Relaxed structures: Pm-3m ScAl3(110) on Ima2 Sr2In2O5(100)

3 cells of ScAl3(110) on 2 of Sr2In2O5(100), with [1-10] along [001]; the film is strained by +0.9% and −1.0% in the plane and +0.4% along its normal. The learned potential PET-MAD placed the film on the substrate, for up to three pairs of terminations. DFT then relaxed up to 6 Å on each side of the interface, with the rest of the substrate held and the rest of the film rigid, and the same atoms of each slab alone.

The interface (36 Al, 24 In, 60 O, 12 Sc and 24 Sr atoms), relaxed in r2SCAN+rVV10:
156
Lattice="5.8194 0 0 0 12.1175 0 0 0 50.4" pbc="T T F"
O 2.901 3.75 7.452
O 2.901 9.808 7.452
In 2.843 5.621 7.787
In 2.843 11.68 7.787
O 2.644 0.558 9.471
O 2.644 6.617 9.471
O 5.486 2.569 9.663
O 5.486 8.628 9.663
Sr 3.045 2.961 9.846
Sr 3.045 9.02 9.846
Sr 0.003 0.275 10.143
Sr 0.003 6.334 10.143
O 1.442 4.578 11.473
O 4.338 4.659 11.485
O 1.442 10.637 11.473
O 4.338 10.718 11.485
In 5.775 3.071 11.674
In 5.775 9.13 11.674
In 2.863 0.038 11.818
In 2.863 6.096 11.818
O 1.397 1.531 12.022
O 1.397 7.59 12.022
O 4.327 1.492 12.103
O 4.327 7.551 12.103
Sr 2.935 3.174 13.439
Sr 0.026 5.915 13.439
Sr 2.935 9.232 13.439
Sr 0.026 11.973 13.439
O 5.522 3.508 13.933
O 2.612 5.58 13.933
O 5.522 9.567 13.933
O 2.612 11.639 13.933
In 3.099 0.377 15.704
O 5.189 0.711 15.704
O 2.279 2.318 15.704
In 0.189 2.652 15.704
In 3.099 6.436 15.704
O 5.189 6.77 15.704
O 2.279 8.377 15.704
In 0.189 8.711 15.704
O 5.522 3.508 17.476
O 2.612 5.58 17.476
O 5.522 9.567 17.476
O 2.612 11.639 17.476
Sr 2.935 3.174 17.97
Sr 0.026 5.915 17.97
Sr 2.935 9.232 17.97
Sr 0.026 11.973 17.97
O 4.338 1.479 19.4
O 1.429 1.55 19.4
O 4.338 7.538 19.4
O 1.429 7.609 19.4
In 2.86 0 19.668
In 5.77 3.029 19.668
In 2.86 6.059 19.668
In 5.77 9.088 19.668
O 1.429 4.509 19.935
O 4.338 4.579 19.935
O 1.429 10.568 19.935
O 4.338 10.638 19.935
Sr 0.026 0.144 21.365
Sr 2.935 2.885 21.365
Sr 0.026 6.203 21.365
Sr 2.935 8.944 21.365
O 2.612 0.479 21.859
O 5.522 2.551 21.859
O 2.612 6.537 21.859
O 5.522 8.61 21.859
In 0.189 3.407 23.631
O 2.279 3.741 23.631
O 5.189 5.347 23.631
In 3.099 5.682 23.631
In 0.189 9.465 23.631
O 2.279 9.8 23.631
O 5.189 11.406 23.631
In 3.099 11.74 23.631
O 2.612 0.479 25.402
O 5.522 2.551 25.402
O 2.612 6.537 25.402
O 5.522 8.61 25.402
Sr 0.018 0.149 25.879
Sr 2.916 2.857 25.858
Sr 0.035 6.215 25.877
Sr 2.912 8.97 25.863
O 4.267 4.497 27.256
O 1.358 10.631 27.33
O 4.28 10.617 27.292
O 1.37 4.575 27.391
In 2.914 6.072 27.519
In 5.755 3.059 27.574
In 5.742 9.128 27.551
In 2.862 -0.001 27.656
O 1.465 7.676 27.774
O 4.362 1.492 27.949
O 1.448 1.612 27.888
O 4.411 7.518 27.853
Sr 2.916 3.242 29.237
Sr 0.25 6.11 29.323
Sr 2.856 9.107 29.258
Sr 0.085 12.03 29.327
O 2.696 5.671 29.637
O 2.587 11.508 29.767
O 5.495 3.719 29.942
O 5.444 9.545 29.883
O 0.624 1.368 31.449
In 3.461 6.267 31.443
O 1.36 7.844 31.495
Sc 5.527 8.928 31.66
Sc 5.656 3.27 31.756
In 2.88 11.121 31.862
Al 2.311 1.602 32.345
Al 2.468 8.453 32.78
Sc 5.487 0.363 32.937
Al 2.566 4.164 32.987
Al 1.173 6.152 34.217
Al 1.123 10.313 34.24
Al 4.174 6.197 34.281
Al 4.184 10.261 34.304
Al 4.158 2.398 34.38
Al 1.068 2.362 34.515
Al 5.582 8.262 35.567
Sc 2.643 0.23 35.657
Sc 2.664 8.282 35.696
Al 5.543 0.191 35.764
Al 5.564 4.316 35.765
Sc 2.676 4.268 35.902
Al 1.19 10.312 37.143
Al 1.206 2.225 37.224
Al 4.136 2.231 37.195
Al 1.192 6.295 37.162
Al 4.126 6.299 37.194
Al 4.122 10.312 37.154
Al 2.667 0.219 38.648
Al 2.667 4.258 38.648
Al 2.667 8.297 38.648
Sc 5.574 0.218 38.656
Sc 5.574 4.257 38.656
Sc 5.574 8.296 38.656
Al 1.194 2.238 40.118
Al 4.137 2.238 40.117
Al 1.194 6.277 40.118
Al 4.137 6.277 40.117
Al 1.194 10.316 40.118
Al 4.137 10.316 40.117
Sc 2.665 0.218 41.509
Sc 2.665 4.258 41.509
Sc 2.665 8.297 41.509
Al 5.575 0.22 41.715
Al 5.575 4.259 41.715
Al 5.575 8.298 41.715
Al 1.137 2.24 42.93
Al 4.192 2.24 42.933
Al 1.137 6.28 42.93
Al 4.192 6.279 42.933
Al 1.137 10.319 42.93
Al 4.192 10.318 42.933

The strained slab of Pm-3m ScAl3(110) alone (36 Al and 12 Sc atoms), relaxed in r2SCAN+rVV10:
48
Lattice="5.8194 0 0 0 12.1175 0 0 0 24" pbc="T T F"
Al 2.649 0.249 6.993
Sc 5.558 0.249 6.971
Al 2.649 4.288 6.993
Sc 5.558 4.288 6.971
Al 2.649 8.327 6.993
Sc 5.558 8.327 6.971
Al 1.202 2.268 8.378
Al 4.096 2.268 8.378
Al 1.202 6.307 8.378
Al 4.096 6.307 8.378
Al 1.202 10.347 8.378
Al 4.096 10.347 8.378
Sc 2.649 0.248 9.908
Al 5.559 0.249 9.859
Sc 2.649 4.287 9.908
Al 5.559 4.288 9.859
Sc 2.649 8.327 9.908
Al 5.559 8.327 9.859
Al 1.17 2.268 11.286
Al 4.127 2.268 11.286
Al 1.17 6.307 11.286
Al 4.127 6.307 11.286
Al 1.17 10.346 11.286
Al 4.127 10.346 11.286
Al 2.65 0.248 12.763
Sc 5.557 0.248 12.771
Al 2.65 4.287 12.763
Sc 5.557 4.287 12.771
Al 2.65 8.327 12.763
Sc 5.557 8.326 12.771
Al 1.177 2.267 14.233
Al 4.12 2.267 14.232
Al 1.177 6.306 14.233
Al 4.12 6.306 14.232
Al 1.177 10.346 14.233
Al 4.12 10.346 14.232
Sc 2.648 0.248 15.624
Sc 2.648 4.287 15.624
Sc 2.648 8.326 15.624
Al 5.558 0.249 15.83
Al 5.558 4.288 15.83
Al 5.558 8.327 15.83
Al 1.121 2.27 17.045
Al 4.175 2.269 17.048
Al 1.121 6.309 17.045
Al 4.175 6.308 17.048
Al 1.121 10.348 17.045
Al 4.175 10.347 17.048

The interface (36 Al, 24 In, 60 O, 12 Sc and 24 Sr atoms), relaxed in r2SCAN+rVV10:
156
Lattice="5.8194 0 0 0 12.1175 0 0 0 50.4" pbc="T T F"
O 2.901 3.75 7.5
O 2.901 9.808 7.5
In 2.843 5.621 7.834
In 2.843 11.68 7.834
O 2.644 0.558 9.518
O 2.644 6.617 9.518
O 5.486 2.569 9.71
O 5.486 8.628 9.71
Sr 3.045 2.961 9.894
Sr 3.045 9.02 9.894
Sr 0.003 0.275 10.19
Sr 0.003 6.334 10.19
O 1.442 4.578 11.521
O 4.338 4.659 11.533
O 1.442 10.637 11.521
O 4.338 10.718 11.533
In 5.775 3.071 11.722
In 5.775 9.13 11.722
In 2.863 0.038 11.865
In 2.863 6.096 11.865
O 1.397 1.531 12.07
O 1.397 7.59 12.07
O 4.327 1.492 12.151
O 4.327 7.551 12.151
Sr 2.935 3.174 13.486
Sr 0.026 5.915 13.486
Sr 2.935 9.232 13.486
Sr 0.026 11.973 13.486
O 5.522 3.508 13.98
O 2.612 5.58 13.98
O 5.522 9.567 13.98
O 2.612 11.639 13.98
In 3.099 0.377 15.752
O 5.189 0.711 15.752
O 2.279 2.318 15.752
In 0.189 2.652 15.752
In 3.099 6.436 15.752
O 5.189 6.77 15.752
O 2.279 8.377 15.752
In 0.189 8.711 15.752
O 5.522 3.508 17.523
O 2.612 5.58 17.523
O 5.522 9.567 17.523
O 2.612 11.639 17.523
Sr 2.935 3.174 18.017
Sr 0.026 5.915 18.017
Sr 2.935 9.232 18.017
Sr 0.026 11.973 18.017
O 4.338 1.479 19.448
O 1.429 1.55 19.448
O 4.338 7.538 19.448
O 1.429 7.609 19.448
In 2.86 0 19.715
In 5.77 3.029 19.715
In 2.86 6.059 19.715
In 5.77 9.088 19.715
O 1.429 4.509 19.982
O 4.338 4.579 19.982
O 1.429 10.568 19.982
O 4.338 10.638 19.982
Sr 0.026 0.144 21.413
Sr 2.935 2.885 21.413
Sr 0.026 6.203 21.413
Sr 2.935 8.944 21.413
O 2.612 0.479 21.907
O 5.522 2.551 21.907
O 2.612 6.537 21.907
O 5.522 8.61 21.907
In 0.189 3.407 23.678
O 2.279 3.741 23.678
O 5.189 5.347 23.678
In 3.099 5.682 23.678
In 0.189 9.465 23.678
O 2.279 9.8 23.678
O 5.189 11.406 23.678
In 3.099 11.74 23.678
O 2.612 0.479 25.45
O 5.522 2.551 25.45
O 2.612 6.537 25.45
O 5.522 8.61 25.45
Sr 0.045 0.151 25.916
Sr 2.984 2.89 25.913
Sr 0.043 6.194 25.917
Sr 2.969 8.931 25.91
O 1.489 4.421 27.334
O 1.518 10.462 27.398
O 4.421 10.722 27.391
O 4.401 4.63 27.48
In 2.812 0.001 27.626
In 2.836 6.05 27.634
In 5.783 9.078 27.582
In 5.769 3.018 27.675
O 4.26 7.609 27.814
O 4.188 1.623 27.936
O 1.338 7.502 27.89
O 1.242 1.376 27.985
Sr 5.681 5.993 29.293
Sr 2.92 9.121 29.33
Sr 5.501 11.954 29.342
Sr 2.768 3.238 29.353
O 5.666 9.311 29.797
O 3.036 11.634 29.768
O 0.268 3.58 29.927
O 2.858 5.739 29.856
Al 0.267 8.804 31.388
In 2.271 0.296 31.487
O 4.028 2.697 31.513
Al 5.676 3.372 31.607
O 2.031 8.878 31.747
In 2.635 5.992 31.931
Al 5.411 6.465 32.664
Al 2.766 2.712 32.754
Al 2.8 10.148 32.792
Al 5.369 10.666 32.958
Sc 1.221 0.496 34.108
Al 4.089 0.471 34.17
Sc 1.167 4.509 34.16
Al 4.096 4.573 34.197
Sc 1.215 8.395 34.16
Al 4.177 8.456 34.264
Al 2.6 2.477 35.627
Al 5.492 2.459 35.557
Al 2.666 10.49 35.572
Al 5.541 10.513 35.639
Al 2.657 6.49 35.675
Al 5.56 6.483 35.653
Al 1.157 0.437 37.056
Sc 4.053 0.438 37.096
Al 1.173 4.447 37.086
Sc 4.085 4.461 37.104
Al 1.197 8.513 37.08
Sc 4.108 8.496 37.148
Al 2.636 2.443 38.56
Al 5.526 2.444 38.559
Al 2.636 6.483 38.56
Al 5.526 6.484 38.559
Al 2.636 10.522 38.56
Al 5.526 10.523 38.559
Sc 1.169 0.425 39.941
Sc 1.169 4.464 39.941
Sc 1.169 8.503 39.941
Al 4.081 0.427 40.017
Al 4.081 4.466 40.017
Al 4.081 8.505 40.017
Al 2.611 2.446 41.498
Al 5.551 2.446 41.498
Al 2.611 6.486 41.498
Al 5.551 6.485 41.498
Al 2.611 10.525 41.498
Al 5.551 10.524 41.498
Al 1.173 0.426 42.882
Sc 4.079 0.427 42.916
Al 1.173 4.466 42.882
Sc 4.079 4.466 42.916
Al 1.173 8.505 42.882
Sc 4.079 8.505 42.916

The strained slab of Pm-3m ScAl3(110) alone (36 Al and 12 Sc atoms), relaxed in r2SCAN+rVV10:
48
Lattice="5.8194 0 0 0 12.1175 0 0 0 24" pbc="T T F"
Al 2.698 2.435 6.955
Al 5.483 2.434 6.955
Al 2.698 6.474 6.955
Al 5.483 6.474 6.955
Al 2.699 10.513 6.955
Al 5.483 10.512 6.955
Al 4.091 0.415 8.146
Al 4.091 4.454 8.145
Al 4.091 8.493 8.146
Sc 1.181 0.415 8.357
Sc 1.181 4.454 8.357
Sc 1.181 8.493 8.358
Al 2.661 2.434 9.755
Al 5.522 2.434 9.755
Al 2.661 6.473 9.755
Al 5.522 6.473 9.755
Al 2.661 10.513 9.755
Al 5.522 10.513 9.755
Al 1.182 0.414 11.212
Sc 4.092 0.414 11.233
Al 1.182 4.453 11.212
Sc 4.092 4.454 11.233
Al 1.182 8.493 11.212
Sc 4.092 8.493 11.233
Al 2.647 2.433 12.693
Al 5.537 2.434 12.692
Al 2.647 6.472 12.693
Al 5.537 6.473 12.692
Al 2.647 10.511 12.693
Al 5.537 10.512 12.692
Sc 1.18 0.415 14.074
Al 4.092 0.416 14.15
Sc 1.18 4.454 14.074
Al 4.092 4.455 14.15
Sc 1.18 8.493 14.074
Al 4.092 8.495 14.15
Al 2.623 2.436 15.631
Al 5.562 2.435 15.631
Al 2.623 6.475 15.631
Al 5.562 6.474 15.631
Al 2.623 10.514 15.631
Al 5.562 10.513 15.631
Al 1.184 0.416 17.015
Sc 4.09 0.416 17.049
Al 1.184 4.455 17.015
Sc 4.09 4.455 17.049
Al 1.184 8.494 17.015
Sc 4.09 8.495 17.049
